Relaxed surfaces of NaAu4In2 (I4/mmm)

Miller indices refer to the conventional cell with roughly a = 7.2 Å, c = 5.7 Å. A slab's termination, or an adsorbate's site, needn't be the most stable one. Unless it was free, the lattice is the bulk crystal's, which may come from another functional.

A (103) slab (24 Au, 12 In and 6 Na atoms), relaxed in r2SCAN:
42
Lattice="7.006 0 0 -3.503 10.9053 0 0 0 25.2993" pbc="T T F"
In 3.503 5.427 7.427
In 0 4.421 7.757
Au 2.141 2.868 7.91
Au 4.865 2.868 7.91
Na 0 0.468 8.365
Au -1.35 9.119 8.909
Au 1.35 9.119 8.909
In 3.503 0.651 8.985
Au -1.418 6.333 9.238
Au 1.418 6.333 9.238
In 3.503 7.935 10.115
Na 3.503 4.273 10.426
Au 1.393 2.194 10.577
Au 5.613 2.194 10.577
In 0 4.588 11.103
Au -2.115 10.405 11.29
Au 2.115 10.405 11.29
Na 0 8.357 11.781
In 3.503 1.214 12.168
Au 2.072 6.282 12.182
Au 4.934 6.282 12.182
Au 2.072 3.582 13.117
Au 4.934 3.582 13.117
In 3.503 8.651 13.132
Na 0 1.508 13.518
Au -1.388 10.365 14.01
Au 1.388 10.365 14.01
In 0 5.277 14.197
Au -1.393 7.671 14.722
Au 1.393 7.671 14.722
Na 3.503 5.592 14.874
In 3.503 1.929 15.184
Au 1.418 3.532 16.061
Au 5.588 3.532 16.061
In 3.503 9.214 16.314
Au 1.35 0.746 16.39
Au 5.656 0.746 16.39
Na 0 9.397 16.934
Au -2.141 6.997 17.389
Au 2.141 6.997 17.389
In 0 5.444 17.542
In 3.503 4.437 17.873

A (103) slab (48 Au, 24 In and 12 Na atoms), relaxed in r2SCAN:
84
Lattice="11.4541 0 0 4.2852 13.3406 0 0 0 26.0501" pbc="T T F"
In 8.169 12.097 7.62
Na 4.522 13.276 7.72
In 6.014 5.452 7.846
Au 10.5 2.662 8.349
Au 13.417 11.762 8.331
In 8.463 0.985 8.363
In 1.824 3.164 8.4
In 3.941 9.734 8.397
Au 12.633 9.217 8.539
Au 11.32 5.188 8.576
Au 9.958 10.157 8.936
Au 10.723 12.713 8.896
Au 7.755 3.448 9.046
Au 8.62 5.964 9.106
Au 2.574 0.664 9.491
In 10.688 7.631 9.482
Au 5.999 11.318 9.513
Na 5.223 2.042 9.562
Au 3.819 4.695 9.623
Au 4.669 7.329 9.618
Na 7.366 8.648 9.552
Au 11.593 1.417 10.689
In 8.565 11.965 10.665
Au 15.018 12.129 10.68
In 6.404 5.323 10.909
Au 12.886 5.47 10.9
Au 13.729 8.089 10.895
Na 10.19 4.079 11.322
Na 12.336 10.772 11.25
In 2.308 2.938 11.5
In 4.468 9.632 11.502
Au 6.627 0.075 11.703
Au 7.473 2.784 11.83
Au 9.68 9.372 11.774
Au 8.756 6.705 11.935
In 9.31 0.708 12.109
Au 4.038 0.908 12.338
Au 7.088 10.247 12.34
Au 4.895 3.563 12.528
In 11.498 7.332 12.49
Au 6.196 7.615 12.548
Na 5.755 12.857 12.927
Na 3.637 6.202 13.123
Au 11.665 2.155 13.522
Au 14.65 11.444 13.503
In 9.348 11.727 13.56
Au 12.523 4.81 13.712
Au 13.758 8.812 13.71
In 7.251 5.011 13.941
Au 12.091 12.354 14.115
Au 9.088 2.934 14.22
Au 9.934 5.643 14.347
Au 11.166 9.687 14.276
In 2.798 2.78 14.55
In 4.924 9.426 14.548
Na 6.371 1.639 14.728
Na 8.51 8.287 14.8
In 10.157 0.395 15.141
Au 3.675 0.248 15.15
Au 7.117 10.97 15.155
Au 4.968 4.301 15.361
Au 5.829 6.93 15.37
In 12.281 7.093 15.385
Au 1.288 1.023 16.427
Au 4.723 11.73 16.432
Na 11.338 3.676 16.488
Au 3.393 7.741 16.537
Na 13.48 10.41 16.498
Au 2.533 5.054 16.559
In 10.158 11.428 16.568
Au 12.227 13.095 16.944
Au 8.805 2.27 17.005
Au 10.888 8.902 17.115
Au 10.124 6.346 17.154
Au 5.241 0.53 17.474
Au 8.213 9.841 17.511
In 3.283 2.554 17.65
Au 6.061 3.056 17.701
In 8.098 4.733 17.687
Au 7.429 7.297 17.719
In 5.451 9.325 17.653
In 10.547 0.266 18.204
Na 4.87 5.783 18.33
In 12.677 6.962 18.43

A (112) slab (20 Au, 10 In and 5 Na atoms), relaxed in r2SCAN:
35
Lattice="5.7472 0 0 0 9.9079 0 0 0 26.8802" pbc="T T F"
Au 5.158 0 7.97
In 4.198 2.58 8.021
In 4.198 7.328 8.021
Na 1.226 4.954 8.514
Au 1.202 1.96 8.681
Au 1.202 7.948 8.681
Au 4.086 4.954 9.539
Au 2.914 0 9.651
In 2.902 2.572 10.856
In 2.902 7.336 10.856
Na 5.576 0 11.07
Au 5.619 3.068 11.058
Au 5.619 6.84 11.058
Au 1.743 4.954 11.888
Au 2.489 0 12.482
Au 4.27 1.966 13.44
In 1.397 2.5 13.44
Na 4.27 4.954 13.44
In 1.397 7.408 13.44
Au 4.27 7.942 13.44
Au 0.304 0 14.398
Au 1.05 4.954 14.992
Na 2.964 0 15.81
Au 2.922 3.068 15.822
Au 2.922 6.84 15.822
In 5.638 2.572 16.025
In 5.638 7.336 16.025
Au 5.626 0 17.229
Au 4.455 4.954 17.341
Au 1.592 1.96 18.199
Au 1.592 7.948 18.199
Na 1.567 4.954 18.366
Au 3.383 0 18.91
In 4.343 2.58 18.859
In 4.343 7.328 18.859

A (001) slab (32 Au, 16 In and 8 Na atoms), relaxed in r2SCAN:
56
Lattice="7.006 0 0 0 14.0119 0 0 0 26.4737" pbc="T T F"
In 3.503 13.949 7.234
In 0 3.681 7.31
Au 2.102 2.107 8.497
Au 4.904 2.107 8.497
Au 2.172 12.139 9.079
Au 4.834 12.139 9.079
Na 0 0.137 9.235
Au 2.096 4.762 9.15
Au 4.91 4.762 9.15
Na 0 7.06 9.17
Au 2.15 9.345 9.21
Au 4.856 9.345 9.21
In 3.503 7.024 9.786
In 0 10.781 9.904
In 3.503 0.349 10.354
In 0 3.298 10.367
Au 1.386 5.536 11.82
Au 5.62 5.536 11.82
Au 1.389 8.334 11.764
Au 5.617 8.334 11.764
Na 3.503 10.516 11.853
Au 1.419 12.648 11.872
Au 5.587 12.648 11.872
Au 1.393 1.411 11.966
Au 5.613 1.411 11.966
Na 3.503 3.498 12.048
In 3.503 6.953 13.019
In 0 10.474 13.047
In 3.503 0.035 13.427
In 0 3.556 13.455
Na 0 7.01 14.425
Au 2.11 9.098 14.508
Au 4.896 9.098 14.508
Au 2.084 11.873 14.602
Au 4.922 11.873 14.602
Na 0 14.005 14.621
Au 2.114 2.175 14.71
Au 4.892 2.175 14.71
Au 2.117 4.973 14.654
Au 4.889 4.973 14.654
In 3.503 7.211 16.106
In 0 10.16 16.119
In 3.503 13.739 16.57
In 0 3.485 16.688
Na 3.503 10.372 17.239
Au 1.353 1.164 17.264
Au 5.653 1.164 17.264
Na 3.503 3.449 17.304
Au 1.407 5.747 17.323
Au 5.599 5.747 17.323
Au 1.331 12.381 17.395
Au 5.675 12.381 17.395
Au 1.401 8.402 17.976
Au 5.605 8.402 17.976
In 3.503 6.828 19.164
In 0 10.572 19.24
